Relaxed structures: P6322 SrTa4O11(10-12) on Pbcn Rh2S3(001)

1 cell of SrTa4O11(10-12) on 2 of Rh2S3(001), with [1-210] along [010]; the film is strained by +3.4% and −4.1% in the plane and +0.6% along its normal. The learned potential PET-MAD placed the film on the substrate, for up to three pairs of terminations. DFT then relaxed up to 6 Å on each side of the interface, with the rest of the substrate held and the rest of the film rigid, and the same atoms of each slab alone.

The interface (110 O, 64 Rh, 96 S, 10 Sr and 40 Ta atoms), relaxed in r2SCAN+rVV10:
320
Lattice="5.9894 0 0 0 16.971 0 0 0 60.48" pbc="T T F"
S 2.413 7.348 7.237
S 2.413 15.834 7.237
S 5.191 1.235 7.981
S 2.217 2.952 7.977
S 5.191 9.72 7.981
S 2.217 11.438 7.977
Rh 1.471 5.389 8.507
Rh 4.355 7.498 8.523
Rh 1.471 13.874 8.507
Rh 4.355 15.984 8.523
Rh 1.331 0.869 8.835
Rh 1.331 9.354 8.835
Rh 4.328 3.211 8.853
Rh 4.328 11.697 8.853
S 3.625 5.442 9.272
S 3.625 13.928 9.272
S 0.508 7.243 9.374
S 0.508 15.728 9.374
S 0.246 4.18 10.021
S 0.246 12.666 10.021
S 3.198 0.021 10.137
S 3.198 8.507 10.137
S 0.643 1.295 11.011
S 3.639 2.948 11.034
S 0.643 9.781 11.011
S 3.639 11.433 11.034
Rh 4.466 5.128 11.462
Rh 1.457 7.572 11.498
Rh 4.466 13.613 11.462
Rh 1.457 16.058 11.498
Rh 4.483 0.903 11.843
Rh 1.486 3.334 11.826
Rh 4.483 9.389 11.843
Rh 1.486 11.82 11.826
S 2.312 5.523 12.306
S 5.296 7.187 12.313
S 2.312 14.008 12.306
S 5.296 15.672 12.313
S 2.706 0 13.18
S 5.701 4.243 13.18
S 2.706 8.486 13.18
S 5.701 12.728 13.18
S 5.335 1.288 14.062
S 2.341 2.955 14.062
S 5.335 9.773 14.062
S 2.341 11.441 14.062
Rh 1.505 5.148 14.516
Rh 4.5 7.58 14.516
Rh 1.505 13.634 14.516
Rh 4.5 16.065 14.516
Rh 1.489 0.906 14.917
Rh 4.484 3.337 14.917
Rh 1.489 9.391 14.917
Rh 4.484 11.823 14.917
S 3.648 5.53 15.371
S 0.654 7.198 15.371
S 3.648 14.016 15.371
S 0.654 15.684 15.371
S 3.283 0 16.252
S 0.288 4.243 16.252
S 3.283 8.486 16.252
S 0.288 12.728 16.252
S 0.654 1.288 17.134
S 3.648 2.955 17.134
S 0.654 9.773 17.134
S 3.648 11.441 17.134
Rh 4.484 5.148 17.588
Rh 1.489 7.58 17.588
Rh 4.484 13.634 17.588
Rh 1.489 16.065 17.588
Rh 4.5 0.906 17.989
Rh 1.505 3.337 17.989
Rh 4.5 9.391 17.989
Rh 1.505 11.823 17.989
S 2.341 5.53 18.443
S 5.335 7.198 18.443
S 2.341 14.016 18.443
S 5.335 15.684 18.443
S 2.706 0 19.325
S 5.701 4.243 19.325
S 2.706 8.486 19.325
S 5.701 12.728 19.325
S 5.335 1.288 20.206
S 2.341 2.955 20.206
S 5.335 9.773 20.206
S 2.341 11.441 20.206
Rh 1.505 5.148 20.66
Rh 4.5 7.58 20.66
Rh 1.505 13.634 20.66
Rh 4.5 16.065 20.66
Rh 1.489 0.906 21.061
Rh 4.484 3.337 21.061
Rh 1.489 9.391 21.061
Rh 4.484 11.823 21.061
S 3.648 5.53 21.515
S 0.654 7.198 21.515
S 3.648 14.016 21.515
S 0.654 15.684 21.515
S 3.283 0 22.397
S 0.288 4.243 22.397
S 3.283 8.486 22.397
S 0.288 12.728 22.397
S 0.654 1.288 23.279
S 3.648 2.955 23.279
S 0.654 9.773 23.279
S 3.648 11.441 23.279
Rh 4.484 5.148 23.733
Rh 1.489 7.58 23.733
Rh 4.484 13.634 23.733
Rh 1.489 16.065 23.733
Rh 4.5 0.906 24.134
Rh 1.505 3.337 24.134
Rh 4.5 9.391 24.134
Rh 1.505 11.823 24.134
S 2.341 5.53 24.588
S 5.335 7.198 24.588
S 2.341 14.016 24.588
S 5.335 15.684 24.588
S 2.706 0 25.469
S 5.701 4.243 25.469
S 2.706 8.486 25.469
S 5.701 12.728 25.469
S 5.313 1.297 26.347
S 2.309 2.955 26.347
S 5.326 9.761 26.341
S 2.337 11.427 26.331
Rh 1.481 5.151 26.837
Rh 1.504 13.62 26.823
Rh 4.492 16.065 26.816
Rh 4.478 7.592 26.862
Rh 1.46 0.909 27.195
Rh 4.454 3.353 27.206
Rh 1.493 9.371 27.187
Rh 4.495 11.813 27.166
S 3.628 5.53 27.701
S 0.638 7.197 27.672
S 3.662 14.007 27.658
S 0.644 15.663 27.68
S 0.291 12.723 28.545
S 3.252 16.948 28.506
S 0.223 4.257 28.559
S 3.2 8.423 28.665
S 0.636 9.72 29.308
S 3.614 11.46 29.297
S 0.555 1.29 29.409
S 3.558 2.923 29.419
Rh 1.302 7.55 29.839
Rh 4.477 13.556 29.847
Rh 1.424 16.089 29.832
Rh 4.414 5.128 29.883
Rh 1.53 11.689 30.118
Rh 4.433 0.868 30.181
Rh 4.362 9.531 30.249
Rh 1.42 3.299 30.265
S 5.167 7.237 30.696
S 5.312 15.679 30.715
S 2.279 5.465 30.79
S 2.341 13.932 30.8
O 2.624 0.233 31.176
S 5.619 11.7 31.426
S 5.577 3.961 31.731
O 1.441 9.016 32.195
O 5.12 15.52 32.341
Ta 3.225 9.548 32.644
Ta 2.373 1.09 32.779
O 0.212 11.958 32.943
O 4.309 1.338 32.995
O 0.751 6.578 33.067
O 0.63 0.637 33.234
Ta 1.388 4.811 33.192
O 5.014 9.151 33.156
Sr 4.155 13.364 33.229
O 2.206 2.971 33.275
O 2.845 11.204 33.458
Ta 0.58 8.283 33.867
O 2.792 8.234 34.043
O 2.912 16.604 33.999
Ta 5.071 16.785 34.007
O 3.012 5.427 34.105
Sr 4.381 3.326 34.583
O 2.198 13.587 34.574
Ta 1.231 11.856 34.666
O 0.452 4.679 34.881
O 0.831 9.979 34.942
O 5.091 7.337 35.015
O 4.326 15.106 35.029
O 0.58 15.749 35.007
O 5.705 12.859 35.324
Ta 3.316 6.855 35.424
O 4.978 0.971 35.524
Ta 2.357 15.324 35.498
O 1.35 7.301 35.62
O 4.358 5.35 36.376
O 1.941 11.75 36.498
Ta 0.303 5.849 36.56
Ta 5.361 14.334 36.614
O 2.764 16.786 36.736
O 3.718 2.755 37.027
O 2.074 5.31 37.019
O 3.404 7.987 37.05
O 1.316 14.534 37.043
O 3.576 13.888 37.108
Sr 1.342 9.352 37.313
Ta 4.315 0.891 37.379
O 5.213 16.06 37.532
O 5.897 7.274 37.828
Ta 3.579 4.439 38.057
O 5.774 4.44 38.058
Ta 2.091 12.925 38.059
O 5.892 12.927 38.06
O 5.899 1.609 38.284
O 5.237 9.823 38.605
Ta 4.33 8.05 38.762
Sr 1.339 16.524 38.774
O 3.591 12.037 39.028
O 3.406 0.928 39.097
O 2.071 3.597 39.062
O 3.735 6.146 39.053
O 1.331 11.349 39.13
O 2.782 9.135 39.401
Ta 0.293 3.105 39.512
Ta 5.376 11.595 39.525
O 1.947 14.183 39.569
O 4.34 3.536 39.722
O 1.346 1.659 40.485
O 4.943 7.984 40.641
Ta 3.288 2.091 40.701
Ta 2.381 10.569 40.687
O 5.776 13.03 40.81
O 5.071 1.607 41.148
O 0.409 4.27 41.115
O 4.325 10.818 41.081
O 0.596 10.128 41.179
O 0.738 16.019 41.156
Sr 4.334 5.642 41.439
Ta 1.335 14.115 41.451
O 2.24 12.343 41.607
O 2.902 3.591 41.922
Ta 0.584 0.756 42.151
O 2.779 0.757 42.151
O 2.897 9.244 42.153
Ta 5.085 9.242 42.153
O 2.904 14.897 42.378
O 2.242 6.14 42.698
Ta 1.335 4.367 42.856
Sr 4.334 12.841 42.867
O 0.74 2.463 43.147
O 0.596 8.354 43.122
O 4.325 7.666 43.224
O 0.411 14.216 43.191
O 5.066 16.886 43.156
O 5.777 5.452 43.495
Ta 2.381 7.913 43.618
Ta 3.287 16.393 43.606
O 4.941 10.5 43.663
O 1.345 16.824 43.816
O 4.341 14.947 44.579
O 1.948 4.301 44.735
Ta 5.376 6.886 44.781
Ta 0.293 15.379 44.794
O 2.782 9.347 44.904
O 3.404 0.587 45.209
O 1.331 7.135 45.175
O 3.733 12.336 45.249
O 2.076 14.895 45.242
O 3.59 6.445 45.272
Sr 1.339 1.96 45.532
Ta 4.33 10.432 45.545
O 5.235 8.66 45.701
O 5.897 16.879 46.015
Ta 2.091 5.559 46.247
O 5.892 5.561 46.247
Ta 3.579 14.044 46.244
O 5.774 14.045 46.245
O 5.899 11.214 46.471
O 5.237 2.457 46.792
Ta 4.328 0.749 46.957
Sr 1.318 8.965 47.044
O 3.624 4.672 47.111
O 2.11 13.118 47.249
O 3.35 10.469 47.277
O 3.732 15.64 47.253
O 1.299 3.995 47.379
O 2.694 1.702 47.572
Ta 0.328 12.667 47.629
Ta 5.307 4.16 47.757
O 1.898 6.755 47.806
O 4.393 13.056 47.925
O 4.807 0.538 48.727
Ta 3.346 11.608 48.787
O 1.327 11.417 48.907
Ta 2.233 3.034 48.951
O 5.669 5.598 49.047
O 4.224 3.307 49.255
O 0.471 13.919 49.324
O 0.471 2.648 49.386
O 5.024 11.066 49.485
O 0.676 8.619 49.591
Sr 4.537 15.374 49.611
Ta 1.216 6.451 49.818
O 2.2 4.826 49.901
O 2.798 10.091 50.035
O 3.184 13.121 50.19
Ta 4.903 1.655 50.53
O 2.715 1.881 50.496
Ta 0.511 10.196 50.578
O 0.41 0.435 50.795
O 3.087 7.246 50.759
Ta 1.509 13.565 50.832
Sr 4.409 4.993 51.178
O 3.978 16.935 51.295
O 0.38 6.478 51.408
Ta 3.253 8.95 51.387
O 0.831 11.998 51.575
Ta 2.097 0.328 51.676
O 5.001 9.605 51.717
O 1.738 15.142 51.721
O 5.05 2.824 51.871
O 1.661 9.444 52.189
O 1.97 0.976 53.266

The strained slab of P6322 SrTa4O11(10-12) alone (110 O, 10 Sr and 40 Ta atoms), relaxed in r2SCAN+rVV10:
160
Lattice="5.9894 0 0 0 16.971 0 0 0 35.84" pbc="T T F"
O 1.993 0.574 6.798
O 5.06 15.637 8.233
O 1.829 8.616 8.252
Ta 2.108 1.215 8.391
O 1.763 3.328 8.39
O 4.921 8.826 8.4
O 0.576 6.348 8.505
O 0.295 11.917 8.74
O 3.992 1.56 8.786
Sr 4.395 13.464 8.929
Ta 3.262 9.509 9.019
Ta 1.512 4.93 9.243
O 0.419 1.065 9.25
O 3.002 11.3 9.324
Ta 0.35 8.173 9.495
O 2.724 16.624 9.587
Ta 4.906 16.826 9.557
O 3.209 5.44 9.833
O 2.147 13.707 10.151
Ta 1.216 12.067 10.284
Sr 4.545 3.131 10.463
O 0.706 9.735 10.459
O 3.303 8.732 10.634
O 0.453 15.864 10.739
O 0.548 4.508 10.786
O 5.174 7.143 10.824
O 4.214 15.19 10.848
O 1.447 7.068 10.997
O 5.67 12.931 11.071
Ta 2.231 15.501 11.144
O 4.837 0.977 11.347
Ta 3.337 6.812 11.383
O 4.402 5.316 12.154
O 1.895 11.736 12.249
Ta 0.314 5.854 12.374
Ta 5.322 14.368 12.365
O 2.688 16.837 12.488
O 1.323 14.524 12.725
O 3.729 2.822 12.825
O 2.141 5.441 12.766
O 3.288 7.888 12.934
Sr 1.372 9.51 13.03
O 3.633 13.819 12.964
Ta 4.346 0.822 13.128
O 5.201 16.06 13.379
O 5.925 7.276 13.601
Ta 3.607 4.441 13.83
O 5.802 4.442 13.831
Ta 2.119 12.927 13.832
O 5.92 12.929 13.833
O 5.927 1.611 14.057
O 5.265 9.825 14.378
Ta 4.358 8.053 14.535
Sr 1.368 16.526 14.547
O 2.1 3.6 14.835
O 3.763 6.149 14.826
O 3.619 12.04 14.801
O 3.434 0.931 14.87
O 1.359 11.351 14.903
O 2.81 9.138 15.174
Ta 0.321 3.108 15.285
Ta 5.404 11.598 15.298
O 1.975 14.185 15.342
O 4.368 3.538 15.495
O 1.374 1.661 16.258
O 4.971 7.986 16.414
Ta 3.316 2.093 16.474
Ta 2.409 10.571 16.46
O 5.805 13.032 16.583
O 5.099 1.61 16.921
O 0.438 4.272 16.888
O 4.354 10.82 16.854
O 0.766 16.021 16.929
O 0.624 10.13 16.951
Sr 4.362 5.645 17.212
Ta 1.363 14.118 17.224
O 2.269 12.345 17.38
O 2.93 3.593 17.695
Ta 0.613 0.759 17.924
O 2.807 0.759 17.924
O 2.926 9.246 17.926
Ta 5.114 9.244 17.926
O 2.932 14.9 18.151
O 2.27 6.142 18.471
Ta 1.363 4.37 18.629
Sr 4.362 12.843 18.641
O 0.768 2.466 18.92
O 0.625 8.357 18.895
O 5.095 16.888 18.929
O 4.354 7.668 18.997
O 0.439 14.219 18.964
O 5.805 5.455 19.268
Ta 2.41 7.915 19.391
O 4.97 10.502 19.436
Ta 3.316 16.396 19.379
O 1.373 16.827 19.589
O 4.369 14.949 20.352
O 1.977 4.303 20.508
Ta 5.404 6.888 20.554
Ta 0.321 15.381 20.567
O 2.81 9.349 20.677
O 1.359 7.137 20.948
O 3.432 0.59 20.982
O 3.619 6.447 21.045
O 3.761 12.338 21.022
O 2.104 14.898 21.015
Sr 1.367 1.962 21.305
Ta 4.358 10.435 21.318
O 5.263 8.662 21.474
O 5.925 16.881 21.788
Ta 2.119 5.561 22.02
O 5.92 5.563 22.02
Ta 3.607 14.047 22.017
O 5.802 14.047 22.018
O 5.927 11.217 22.244
O 5.265 2.46 22.565
Ta 4.357 0.751 22.73
Sr 1.347 8.968 22.817
O 3.653 4.674 22.884
O 3.378 10.472 23.05
O 2.138 13.12 23.022
O 3.76 15.643 23.026
O 1.328 3.998 23.152
O 2.722 1.704 23.345
Ta 0.356 12.67 23.402
Ta 5.335 4.162 23.53
O 1.926 6.758 23.579
O 4.421 13.058 23.698
O 4.835 0.541 24.5
Ta 3.374 11.61 24.56
Ta 2.261 3.036 24.724
O 1.355 11.42 24.68
O 5.697 5.601 24.82
O 4.252 3.309 25.028
O 0.5 13.922 25.097
O 0.499 2.651 25.159
O 5.052 11.068 25.258
O 0.705 8.622 25.364
Sr 4.565 15.377 25.384
Ta 1.245 6.454 25.591
O 2.228 4.829 25.674
O 2.827 10.093 25.808
O 3.212 13.123 25.963
Ta 4.931 1.657 26.303
O 2.744 1.883 26.269
Ta 0.539 10.198 26.351
O 3.116 7.249 26.532
O 0.438 0.438 26.568
Ta 1.538 13.568 26.605
Sr 4.438 4.996 26.951
O 4.006 16.937 27.068
O 0.408 6.481 27.181
Ta 3.282 8.953 27.16
O 0.859 12 27.348
Ta 2.125 0.331 27.449
O 5.029 9.608 27.49
O 1.766 15.145 27.494
O 5.078 2.826 27.644
O 1.689 9.446 27.962
O 1.998 0.978 29.039

The interface (110 O, 64 Rh, 96 S, 10 Sr and 40 Ta atoms), relaxed in r2SCAN+rVV10:
320
Lattice="5.9894 0 0 0 16.971 0 0 0 60.48" pbc="T T F"
S 2.413 7.348 7.705
S 2.413 15.834 7.705
S 5.191 1.235 8.45
S 2.217 2.952 8.445
S 5.191 9.72 8.45
S 2.217 11.438 8.445
Rh 1.471 5.389 8.976
Rh 4.355 7.498 8.992
Rh 1.471 13.874 8.976
Rh 4.355 15.984 8.992
Rh 1.331 0.869 9.303
Rh 4.328 3.211 9.322
Rh 1.331 9.354 9.303
Rh 4.328 11.697 9.322
S 3.625 5.442 9.74
S 3.625 13.928 9.74
S 0.508 7.243 9.842
S 0.508 15.728 9.842
S 0.246 4.18 10.49
S 0.246 12.666 10.49
S 3.198 0.021 10.606
S 3.198 8.507 10.606
S 0.643 1.295 11.479
S 3.639 2.948 11.503
S 0.643 9.781 11.479
S 3.639 11.433 11.503
Rh 4.466 5.128 11.93
Rh 4.466 13.613 11.93
Rh 1.457 7.572 11.967
Rh 1.457 16.058 11.967
Rh 4.483 0.903 12.311
Rh 1.486 3.334 12.295
Rh 4.483 9.389 12.311
Rh 1.486 11.82 12.295
S 2.312 5.523 12.774
S 5.296 7.187 12.781
S 2.312 14.008 12.774
S 5.296 15.672 12.781
S 2.706 0 13.649
S 5.701 4.243 13.649
S 2.706 8.486 13.649
S 5.701 12.728 13.649
S 5.335 1.288 14.53
S 2.341 2.955 14.53
S 5.335 9.773 14.53
S 2.341 11.441 14.53
Rh 1.505 5.148 14.984
Rh 4.5 7.58 14.984
Rh 1.505 13.634 14.984
Rh 4.5 16.065 14.984
Rh 1.489 0.906 15.385
Rh 4.484 3.337 15.385
Rh 1.489 9.391 15.385
Rh 4.484 11.823 15.385
S 3.648 5.53 15.839
S 0.654 7.198 15.839
S 3.648 14.016 15.839
S 0.654 15.684 15.839
S 3.283 0 16.721
S 0.288 4.243 16.721
S 3.283 8.486 16.721
S 0.288 12.728 16.721
S 0.654 1.288 17.603
S 3.648 2.955 17.603
S 0.654 9.773 17.603
S 3.648 11.441 17.603
Rh 4.484 5.148 18.057
Rh 1.489 7.58 18.057
Rh 4.484 13.634 18.057
Rh 1.489 16.065 18.057
Rh 4.5 0.906 18.458
Rh 1.505 3.337 18.458
Rh 4.5 9.391 18.458
Rh 1.505 11.823 18.458
S 2.341 5.53 18.912
S 5.335 7.198 18.912
S 2.341 14.016 18.912
S 5.335 15.684 18.912
S 2.706 0 19.793
S 5.701 4.243 19.793
S 2.706 8.486 19.793
S 5.701 12.728 19.793
S 5.335 1.288 20.675
S 2.341 2.955 20.675
S 5.335 9.773 20.675
S 2.341 11.441 20.675
Rh 1.505 5.148 21.129
Rh 4.5 7.58 21.129
Rh 1.505 13.634 21.129
Rh 4.5 16.065 21.129
Rh 1.489 0.906 21.53
Rh 4.484 3.337 21.53
Rh 1.489 9.391 21.53
Rh 4.484 11.823 21.53
S 3.648 5.53 21.984
S 0.654 7.198 21.984
S 3.648 14.016 21.984
S 0.654 15.684 21.984
S 3.283 0 22.866
S 0.288 4.243 22.866
S 3.283 8.486 22.866
S 0.288 12.728 22.866
S 0.654 1.288 23.747
S 3.648 2.955 23.747
S 0.654 9.773 23.747
S 3.648 11.441 23.747
Rh 4.484 5.148 24.201
Rh 1.489 7.58 24.201
Rh 4.484 13.634 24.201
Rh 1.489 16.065 24.201
Rh 4.5 0.906 24.602
Rh 1.505 3.337 24.602
Rh 4.5 9.391 24.602
Rh 1.505 11.823 24.602
S 2.341 5.53 25.056
S 5.335 7.198 25.056
S 2.341 14.016 25.056
S 5.335 15.684 25.056
S 2.706 0 25.938
S 5.701 4.243 25.938
S 2.706 8.486 25.938
S 5.701 12.728 25.938
S 5.32 1.282 26.82
S 2.315 2.953 26.796
S 5.327 9.775 26.82
S 2.341 11.436 26.822
Rh 1.492 5.14 27.276
Rh 4.486 7.577 27.268
Rh 1.511 13.63 27.276
Rh 4.485 16.075 27.305
Rh 4.454 3.33 27.631
Rh 1.481 0.903 27.677
Rh 1.485 9.389 27.669
Rh 4.488 11.804 27.668
S 3.645 5.541 28.1
S 0.654 7.201 28.08
S 3.642 14.016 28.098
S 0.665 15.686 28.135
S 0.264 4.207 29.037
S 3.275 8.457 28.997
S 0.319 12.733 29.019
S 3.257 16.957 29.097
S 3.462 2.989 29.757
S 0.62 1.238 29.891
S 0.615 9.766 29.947
S 3.617 11.393 29.89
Rh 1.48 7.503 30.216
Rh 4.353 5.004 30.305
Rh 4.434 13.603 30.26
Rh 1.443 16.081 30.344
Rh 4.445 1.159 30.638
Rh 4.409 9.306 30.67
Rh 1.507 11.852 30.739
Rh 1.333 3.24 30.789
S 2.243 5.523 31.107
S 5.25 15.804 31.123
S 5.372 7.121 31.18
S 2.424 13.987 31.223
S 5.235 3.409 31.913
S 5.698 12.783 32.034
O 4.245 9.174 32.79
O 2.709 14.136 32.797
O 1.815 2.545 32.886
O 1.721 9.048 33.342
Ta 5.963 8.419 33.38
O 1.074 16.67 33.419
Ta 5.118 16.761 33.382
O 3.404 0.464 33.483
O 3.275 6.101 33.603
O 3.352 11.528 33.598
Sr 1.212 4.795 33.88
Ta 4.14 13.166 33.97
Ta 1.841 1.363 34.328
O 4.862 15.143 34.259
O 5.865 6.927 34.431
O 5.69 1.351 34.482
Ta 3.258 9.726 34.48
O 5.459 9.689 34.74
O 5.712 12.611 34.871
O 5.053 4.42 35.148
Ta 4.034 6.093 35.225
Sr 1.202 14.791 35.204
O 3.393 2.189 35.405
O 3.443 8.092 35.465
O 1.728 10.532 35.487
O 1.114 2.882 35.627
O 3.162 13.359 35.588
O 1.715 0.101 36.048
Ta 5.103 2.639 35.994
O 2.514 5.136 35.958
Ta 0.051 11.102 36.096
O 4.026 10.783 36.172
O 1.134 12.571 37.014
Ta 2.111 3.699 37.241
O 4.728 6.318 37.184
O 5.521 1.218 37.289
Ta 3.079 12.215 37.269
O 4.092 3.483 37.564
O 0.536 15.216 37.612
O 0.127 10.003 37.669
O 4.852 12.691 37.672
O 0.385 4.145 37.784
Ta 1.125 0.182 37.884
Sr 4.088 8.59 37.911
O 2.016 1.941 38.112
O 2.681 10.748 38.434
O 2.676 5.095 38.666
Ta 4.864 5.097 38.665
Ta 0.363 13.582 38.663
O 2.558 13.582 38.664
O 2.683 16.413 38.89
O 2.021 8.199 39.211
Sr 4.113 1.498 39.38
Ta 1.114 9.971 39.368
O 0.375 5.984 39.634
O 0.19 0.122 39.703
O 4.104 6.673 39.736
O 0.519 11.876 39.66
O 4.845 14.424 39.668
O 5.556 8.886 40.007
Ta 2.16 6.426 40.13
Ta 3.066 14.916 40.118
O 4.721 3.839 40.175
O 1.124 14.486 40.328
O 4.12 16.363 41.091
O 1.727 10.038 41.247
Ta 5.155 7.453 41.293
Ta 0.072 15.931 41.307
O 2.561 4.992 41.416
O 1.109 7.204 41.687
O 3.183 13.752 41.721
O 3.512 2.003 41.762
O 3.369 7.894 41.785
O 1.855 16.414 41.754
Sr 1.118 12.379 42.045
Ta 4.109 3.906 42.057
O 5.014 5.679 42.213
O 5.676 14.431 42.528
Ta 3.358 0.294 42.757
O 5.553 0.294 42.758
Ta 1.87 8.78 42.759
O 5.671 8.778 42.759
O 5.678 3.124 42.984
O 5.016 11.882 43.304
Sr 1.118 5.181 43.474
Ta 4.109 13.654 43.462
O 3.37 9.667 43.728
O 1.851 1.136 43.761
O 3.185 3.805 43.797
O 1.109 10.356 43.83
O 3.514 15.559 43.753
O 2.561 12.569 44.101
Ta 0.072 1.628 44.212
Ta 5.155 10.109 44.224
O 1.726 7.522 44.269
O 4.119 1.198 44.422
O 1.125 3.075 45.184
O 4.722 13.721 45.341
Ta 3.067 2.643 45.4
Ta 2.16 11.136 45.387
O 5.555 8.675 45.51
O 0.188 0.464 45.815
O 4.849 3.126 45.848
O 4.104 10.887 45.781
O 0.517 5.686 45.855
O 0.374 11.577 45.878
Sr 4.113 16.062 46.138
Ta 1.114 7.589 46.151
O 2.019 9.362 46.307
O 2.681 1.143 46.621
Ta 0.363 3.977 46.85
O 2.558 3.977 46.851
O 2.676 12.461 46.853
Ta 4.864 12.463 46.853
O 2.683 6.807 47.077
O 2.021 15.564 47.398
Ta 1.127 0.389 47.643
Sr 4.119 8.974 47.661
O 0.359 13.4 47.759
O 0.535 2.336 47.883
O 4.885 4.859 47.858
O 0.161 7.517 47.851
O 4.067 14.077 47.944
O 5.541 16.298 48.14
Ta 3.102 5.368 48.21
Ta 2.094 13.84 48.292
O 4.697 11.279 48.372
O 1.169 4.964 48.506
O 4.06 6.716 49.359
Ta 5.092 14.856 49.449
O 1.716 0.544 49.495
Ta 0.063 6.333 49.451
O 2.502 12.425 49.602
O 3.179 4.186 49.837
O 1.084 14.702 49.847
O 1.772 6.987 50.092
O 3.46 9.478 50.165
O 3.408 15.358 50.159
Sr 1.221 2.872 50.313
Ta 3.989 11.454 50.397
O 5.035 13.151 50.4
O 5.508 7.913 50.631
O 5.657 16.407 50.705
O 5.799 4.978 50.774
Ta 3.227 7.791 51.143
Ta 1.859 16.2 51.219
O 4.99 2.487 51.301
O 5.829 10.741 51.297
Ta 3.963 4.306 51.5
Sr 1.175 12.793 51.651
Ta 5.086 0.724 51.887
O 3.645 6.117 52.014
Ta 5.988 9.033 51.978
O 3.208 11.582 52.006
O 3.385 0.05 52.249
O 1.768 8.438 52.313
O 2.692 3.428 52.386
O 1.509 14.962 52.447
O 0.83 0.651 52.525
O 4.416 8.611 52.81

The strained slab of P6322 SrTa4O11(10-12) alone (110 O, 10 Sr and 40 Ta atoms), relaxed in r2SCAN+rVV10:
160
Lattice="5.9894 0 0 0 16.971 0 0 0 33.6" pbc="T T F"
O 4.427 9.009 6.775
O 4.355 14.599 6.843
O 1.484 2.41 7.06
O 1.768 9.188 7.27
O 3.693 11.56 7.517
O 0.726 16.425 7.513
O 3.116 6.013 7.563
Ta 0.022 8.497 7.562
O 3.165 0.189 7.713
Sr 1.147 4.625 7.869
Ta 4.841 16.339 7.853
Ta 4.296 13.227 8.126
O 5.801 6.798 8.247
Ta 1.618 1.22 8.389
Ta 3.275 9.759 8.391
O 5.48 1.14 8.678
O 5.948 12.632 8.735
O 5.579 9.582 8.957
O 4.925 4.339 9.07
Ta 3.964 6.012 9.152
O 4.821 15.176 9.26
O 3.432 8.133 9.356
O 3.21 2.185 9.457
O 1.798 10.618 9.495
Sr 1.29 14.834 9.456
O 3.083 13.258 9.569
O 0.952 2.825 9.704
O 2.436 5.113 9.945
Ta 4.954 2.547 10.017
O 4.088 10.842 10.129
O 1.647 0.08 10.175
Ta 0.096 11.154 10.157
O 4.642 6.279 11.147
O 1.128 12.598 11.055
Ta 2.047 3.683 11.244
Ta 3.071 12.193 11.291
O 5.435 1.211 11.38
O 4.037 3.481 11.586
O 0.133 10.013 11.677
O 4.846 12.691 11.658
O 0.519 15.219 11.732
O 0.36 4.192 11.837
Sr 4.068 8.549 11.892
Ta 1.077 0.229 11.979
O 1.958 1.966 12.203
O 2.653 10.749 12.472
O 2.648 5.096 12.704
Ta 4.836 5.098 12.703
Ta 0.335 13.584 12.701
O 2.53 13.583 12.702
O 2.655 16.414 12.928
O 1.993 8.2 13.249
Sr 4.085 1.499 13.418
Ta 1.086 9.972 13.406
O 0.162 0.123 13.742
O 0.347 5.986 13.672
O 0.491 11.877 13.698
O 4.817 14.425 13.706
O 4.076 6.674 13.774
O 5.527 8.887 14.045
O 4.692 3.84 14.213
Ta 2.132 6.427 14.169
Ta 3.038 14.918 14.156
O 1.095 14.487 14.366
O 4.091 16.364 15.129
Ta 5.127 7.454 15.331
O 1.699 10.039 15.285
Ta 0.044 15.932 15.345
O 2.532 4.993 15.454
O 1.081 7.205 15.725
O 3.483 2.004 15.8
O 3.341 7.895 15.823
O 3.155 13.753 15.759
O 1.827 16.415 15.792
Ta 4.08 3.907 16.095
Sr 1.09 12.38 16.083
O 4.986 5.68 16.251
O 5.647 14.432 16.566
Ta 3.33 0.295 16.795
O 5.524 0.295 16.796
Ta 1.841 8.781 16.797
O 5.643 8.779 16.797
O 5.649 3.126 17.022
O 4.987 11.883 17.343
Sr 1.09 5.182 17.512
Ta 4.08 13.655 17.5
O 1.822 1.137 17.8
O 3.156 3.806 17.835
O 3.342 9.668 17.766
O 3.486 15.56 17.791
O 1.081 10.357 17.868
O 2.533 12.57 18.139
Ta 0.043 1.629 18.25
O 1.698 7.523 18.307
Ta 5.127 10.11 18.262
O 4.09 1.199 18.46
O 1.097 3.076 19.223
Ta 3.038 2.644 19.438
Ta 2.132 11.137 19.425
O 4.694 13.722 19.379
O 5.527 8.676 19.548
O 4.076 10.888 19.819
O 0.16 0.465 19.853
O 4.821 3.127 19.886
O 0.489 5.687 19.893
O 0.346 11.578 19.916
Ta 1.086 7.59 20.189
Sr 4.085 16.063 20.176
O 1.991 9.363 20.345
O 2.653 1.144 20.659
Ta 0.335 3.978 20.889
O 2.53 3.978 20.889
O 2.648 12.462 20.891
Ta 4.836 12.464 20.891
O 2.655 6.808 21.116
O 1.993 15.566 21.436
Ta 1.098 0.39 21.681
Sr 4.09 8.975 21.699
O 0.33 13.402 21.797
O 0.507 2.337 21.921
O 4.857 4.86 21.896
O 0.132 7.518 21.889
O 4.038 14.078 21.982
Ta 3.074 5.37 22.248
O 5.513 16.299 22.178
Ta 2.066 13.841 22.33
O 4.668 11.28 22.41
O 1.141 4.965 22.544
O 4.032 6.717 23.397
O 1.688 0.545 23.534
Ta 0.035 6.335 23.489
Ta 5.063 14.857 23.487
O 2.474 12.426 23.64
O 3.151 4.188 23.875
O 1.056 14.703 23.885
O 1.743 6.988 24.13
O 3.432 9.479 24.203
O 3.38 15.359 24.197
Sr 1.192 2.873 24.351
Ta 3.961 11.456 24.435
O 5.007 13.152 24.439
O 5.48 7.914 24.669
O 5.629 16.408 24.743
O 5.771 4.979 24.812
Ta 3.199 7.792 25.181
O 4.961 2.488 25.339
O 5.801 10.743 25.335
Ta 1.83 16.201 25.257
Ta 3.935 4.307 25.538
Sr 1.147 12.794 25.689
Ta 5.058 0.725 25.925
Ta 5.96 9.034 26.016
O 3.18 11.583 26.044
O 3.617 6.118 26.052
O 3.357 0.051 26.287
O 2.664 3.429 26.424
O 1.74 8.439 26.351
O 1.48 14.963 26.485
O 0.802 0.653 26.563
O 4.388 8.612 26.848
